Relaxed crystal structures

RbAgS (Pnma), relaxed in r2SCAN+rVV10:
{"group": "Pnma", "cell": {"a": 11.027, "b": 5.811, "c": 6.376}, "sites": [["Rb", "4c", 0.1569, 0.25, 0.4687], ["Ag", "4a", 0, 0, 0], ["S", "4c", 0.4073, 0.25, 0.7445]]}

AgNO (C2/m), relaxed in r2SCAN+rVV10:
{"group": "C2/m", "cell": {"a": 10.318, "b": 3.108, "c": 5.193, "beta": 112.21}, "sites": [["Ag", "4i", 0.862, 0, 0.331], ["N", "4i", 0.9379, 0, -0.006], ["O", "4i", 0.838, 0, 0.7417]]}

AgCN (R3m), relaxed in r2SCAN+rVV10:
{"group": "R3m", "cell": {"a": 5.757, "c": 5.248}, "sites": [["Ag", "3a", 0, 0, 0], ["C", "3a", 0, 0, 0.3851], ["N", "3a", 0, 0, 0.6063]]}

AgNCl (Fddd), relaxed in r2SCAN+rVV10:
{"group": "Fddd", "origin": 1, "cell": {"a": 12.244, "b": 11.111, "c": 8.182}, "sites": [["Ag", "16e", 0.147, 0, 0], ["N", "16g", 0, 0, 0.4331], ["Cl", "16f", 0, 0.1749, 0]]}

AgBrCl (C2/m), relaxed in r2SCAN+rVV10:
{"group": "C2/m", "cell": {"a": 5.558, "b": 5.491, "c": 9.851, "beta": 99.2}, "sites": [["Ag", "4i", 0.7677, 0, 0.1468], ["Br", "4i", 0.0827, 0, 0.3956], ["Cl", "4i", 0.2876, 0, 0.133]]}
